Relaxed structures from a DFT study of CHCHCC adsorbed on Si/Ti-terminated C54-TiSi2(131) (axes a < b < c)

They can include metastable forms and reference structures, such as a clean host or a free molecule. Learned potentials proposed many of the starting structures, and made any amorphous part.

A slab (C4H2Si48Ti24), relaxed in rev-vdW-DF2 with the first 36 atoms held:
78
Lattice="11.2998 0 0 -0.3276 9.7828 0 0 0 22.5" pbc="T T F"
Ti 2.534 0.134 6.02
Si -0.004 1.211 6
Si 8.731 2.317 6.04
Ti 6.192 3.394 6.02
Si 3.653 4.472 6
Si 1.088 5.578 6.04
Ti 9.849 6.655 6.02
Si 7.311 7.733 6
Si 4.746 8.839 6.04
Si 6.667 0.95 6.576
Si 4.103 2.057 6.615
Ti 1.564 3.134 6.596
Si 10.325 4.211 6.576
Si 7.76 5.317 6.615
Ti 5.221 6.395 6.596
Si 2.682 7.472 6.576
Si 0.117 8.578 6.615
Ti 8.879 9.656 6.596
Si 4.083 0.167 8.302
Si 1.518 1.274 8.342
Ti 10.279 2.351 8.322
Si 7.74 3.428 8.302
Si 5.175 4.535 8.342
Ti 2.636 5.612 8.322
Si 0.098 6.689 8.302
Si 8.832 7.796 8.342
Ti 6.294 8.873 8.322
Si 8.189 1.013 8.918
Ti 5.651 2.09 8.898
Si 3.112 3.168 8.878
Si 0.547 4.274 8.918
Ti 9.308 5.351 8.898
Si 6.769 6.428 8.878
Si 4.204 7.535 8.918
Ti 1.666 8.612 8.898
Si 10.427 9.69 8.878
Si 0.511 2.399 10.627
Si 4.187 5.658 10.618
Si 1.642 6.747 10.62
Si 7.808 8.905 10.588
Si 5.577 0.27 10.692
Ti 3.05 1.328 10.672
Si 9.239 3.523 10.698
Ti 6.7 4.59 10.677
Ti 10.36 7.843 10.68
Ti 9.73 1.036 11.243
Si 7.211 2.148 11.184
Ti 2.089 4.308 11.226
Si 10.893 5.377 11.167
Si 3.241 8.657 11.169
Si 0.642 9.762 11.189
Si 4.608 3.261 11.266
Si 8.267 6.509 11.276
Ti 5.736 7.578 11.274
Si 0.732 7.764 12.833
Ti 7.108 0.275 12.876
Si 4.648 1.296 12.938
Ti 10.794 3.553 12.919
Ti 3.173 6.788 12.883
Si 9.155 8.982 12.915
Si 2.031 2.492 13
Si 8.313 4.57 12.963
Si 5.766 5.745 13.045
Si 0.034 1.126 13.421
Ti 9.903 6.516 13.439
Si 8.673 2.14 13.519
Ti 6.189 3.263 13.459
Si 3.648 4.318 13.47
Si 4.665 8.692 13.534
Ti 2.083 9.735 13.512
Si 1.139 5.367 13.59
Si 7.241 7.668 13.784
C 0.303 9.194 14.322
C 10.313 8.536 14.453
C 8.459 7.041 15.097
C 9.681 7.711 15.416
H 8.084 6.301 15.81
H 10.213 7.462 16.344

A slab (C4H2Si48Ti24), relaxed in rev-vdW-DF2 with the first 36 atoms held:
78
Lattice="11.2998 0 0 -0.3276 9.7828 0 0 0 22.5" pbc="T T F"
Ti 2.534 0.134 6.02
Si -0.004 1.211 6
Si 8.731 2.317 6.04
Ti 6.192 3.394 6.02
Si 3.653 4.472 6
Si 1.088 5.578 6.04
Ti 9.849 6.655 6.02
Si 7.311 7.733 6
Si 4.746 8.839 6.04
Si 6.667 0.95 6.576
Si 4.103 2.057 6.615
Ti 1.564 3.134 6.596
Si 10.325 4.211 6.576
Si 7.76 5.317 6.615
Ti 5.221 6.395 6.596
Si 2.682 7.472 6.576
Si 0.117 8.578 6.615
Ti 8.879 9.656 6.596
Si 4.083 0.167 8.302
Si 1.518 1.274 8.342
Ti 10.279 2.351 8.322
Si 7.74 3.428 8.302
Si 5.175 4.535 8.342
Ti 2.636 5.612 8.322
Si 0.098 6.689 8.302
Si 8.832 7.796 8.342
Ti 6.294 8.873 8.322
Si 8.189 1.013 8.918
Ti 5.651 2.09 8.898
Si 3.112 3.168 8.878
Si 0.547 4.274 8.918
Ti 9.308 5.351 8.898
Si 6.769 6.428 8.878
Si 4.204 7.535 8.918
Ti 1.666 8.612 8.898
Si 10.427 9.69 8.878
Si 0.492 2.405 10.624
Si 4.178 5.633 10.602
Si 1.652 6.722 10.617
Ti 10.358 7.834 10.642
Si 7.797 8.912 10.579
Si 5.6 0.275 10.699
Si 9.238 3.541 10.713
Ti 6.71 4.595 10.671
Ti 3.022 1.354 10.766
Si 3.275 8.652 11.144
Ti 9.712 1.032 11.212
Si 7.218 2.156 11.186
Si 10.893 5.422 11.203
Ti 5.746 7.559 11.211
Si 0.626 9.743 11.205
Si 4.623 3.271 11.293
Ti 2.09 4.276 11.279
Si 8.261 6.535 11.275
Si 0.772 7.732 12.817
Ti 7.123 0.281 12.896
Ti 10.778 3.595 12.92
Si 8.335 4.591 12.949
Ti 3.157 6.763 12.874
Si 9.162 8.958 12.889
Si 4.681 1.302 12.988
Si 5.665 5.736 12.973
Si 11.148 1.178 13.26
Si 1.881 2.556 13.445
Ti 6.21 3.274 13.448
Ti 2.22 9.745 13.391
Si 8.682 2.187 13.536
Si 3.694 4.275 13.507
Ti 9.921 6.664 13.513
Si 7.216 7.595 13.539
Si 4.728 8.633 13.492
Si 1.145 5.337 13.63
C 10.712 8.369 14.232
C 0.111 9.618 14.457
C 2.224 1.447 15.015
C 1.432 0.325 15.371
H 2.955 1.829 15.732
H 1.318 9.554 16.294
